Relaxed crystal structures

Sc2GaS4 (R-3m), relaxed in r2SCAN:
{"group": "R-3m", "cell": {"a": 7.346, "c": 22.25}, "sites": [["Sc", "3a", 0, 0, 0], ["Sc", "9e", 0.5, 0, 0], ["Ga", "6c", 0, 0, 0.446], ["S", "18h", 0.1663, 0.8337, 0.0685], ["S", "6c", 0, 0, 0.2724]]}

Sc2GeS5 (P-1), relaxed in r2SCAN:
{"group": "P-1", "cell": {"a": 9.539, "b": 10.427, "c": 7.418, "alpha": 90.85, "beta": 100.76, "gamma": 105.63}, "sites": [["Sc", "2i", 0.3223, 0.7028, 0.4584], ["Sc", "2i", 0.3075, 0.7019, 0.9548], ["Sc", "2i", 0.0956, 0.3862, 0.6397], ["Sc", "2i", 0.1072, 0.9158, 0.1628], ["Ge", "2i", 0.296, 0.0648, 0.7089], ["Ge", "2i", 0.2889, 0.3302, 0.1841], ["S", "2i", 0.0882, 0.1546, 0.1451], ["S", "2i", 0.1177, 0.6726, 0.1708], ["S", "2i", 0.2945, 0.4519, 0.9411], ["S", "2i", 0.3042, 0.9491, 0.9574], ["S", "2i", 0.0957, 0.1411, 0.645], ["S", "2i", 0.1179, 0.6377, 0.6487], ["S", "2i", 0.2966, 0.4474, 0.4406], ["S", "2i", 0.3053, 0.9488, 0.4609], ["S", "2i", 0.4884, 0.2509, 0.2375], ["S", "2i", 0.4894, 0.2484, 0.7535]]}

Sc2ZrS5 (C2/m), relaxed in r2SCAN:
{"group": "C2/m", "cell": {"a": 12.605, "b": 3.685, "c": 9.242, "beta": 122.47}, "sites": [["Zr", "2a", 0, 0, 0], ["Sc", "4i", 0.4102, 0, 0.6024], ["S", "4i", 0.5938, 0, 0.9103], ["S", "4i", 0.1889, 0, 0.3127], ["S", "2c", 0, 0, 0.5]]}

Sc4SnS8 (C2/m), relaxed in r2SCAN:
{"group": "C2/m", "cell": {"a": 12.644, "b": 3.669, "c": 12.867, "beta": 102.13}, "sites": [["Sn", "2a", 0, 0, 0], ["Sc", "4i", 0.256, 0, 0.3734], ["Sc", "4i", 0.495, 0, 0.256], ["S", "4i", 0.3864, 0, 0.059], ["S", "4i", 0.1117, 0, 0.1983], ["S", "4i", 0.8755, 0, 0.3139], ["S", "4i", 0.6402, 0, 0.4314]]}

Sc2TiS5 (C2), relaxed in r2SCAN:
{"group": "C2", "cell": {"a": 12.747, "b": 3.592, "c": 9.138, "beta": 124.19}, "sites": [["Ti", "2a", 0, 0.04, 0], ["Sc", "4c", 0.4119, 0.0019, 0.6052], ["S", "4c", 0.5945, -0.0028, 0.926], ["S", "4c", 0.1841, 0.0034, 0.3064], ["S", "2b", 0, 0.0014, 0.5]]}

Sc2InS4 (C2/m), relaxed in r2SCAN:
{"group": "C2/m", "cell": {"a": 12.326, "b": 3.735, "c": 14.944, "beta": 107.47}, "sites": [["In", "4i", 0.9345, 0, 0.0616], ["Sc", "4i", 0.2432, 0, 0.3892], ["Sc", "4i", 0.4695, 0, 0.2814], ["S", "4i", 0.3301, 0, 0.1081], ["S", "4i", 0.0822, 0, 0.232], ["S", "4i", 0.8567, 0, 0.3353], ["S", "4i", 0.631, 0, 0.4388]]}

Sc2GaS4 (C2/m), relaxed in r2SCAN:
{"group": "C2/m", "cell": {"a": 12.555, "b": 3.663, "c": 14.258, "beta": 105.19}, "sites": [["Ga", "4i", 0.9575, 0, 0.0673], ["Sc", "4i", 0.2492, 0, 0.3847], ["Sc", "4i", 0.4815, 0, 0.2748], ["S", "4i", 0.3591, 0, 0.0972], ["S", "4i", 0.0956, 0, 0.2211], ["S", "4i", 0.8664, 0, 0.331], ["S", "4i", 0.6358, 0, 0.4371]]}

Sc6In4S13 (C2/m), relaxed in r2SCAN:
{"group": "C2/m", "cell": {"a": 12.26, "b": 3.748, "c": 26.252, "beta": 114.8}, "sites": [["In", "4i", 0.9692, 0, 0.1638], ["In", "4i", 0.859, 0, 0.2376], ["Sc", "4i", 0.3966, 0, 0.0326], ["Sc", "4i", 0.4316, 0, 0.369], ["Sc", "4i", 0.2242, 0, 0.4339], ["S", "2a", 0, 0, 0], ["S", "4i", 0.7919, 0, 0.0619], ["S", "4i", 0.5662, 0, 0.1362], ["S", "4i", 0.2623, 0, 0.2653], ["S", "4i", 0.0363, 0, 0.3396], ["S", "4i", 0.8283, 0, 0.4015], ["S", "4i", 0.62, 0, 0.4634]]}
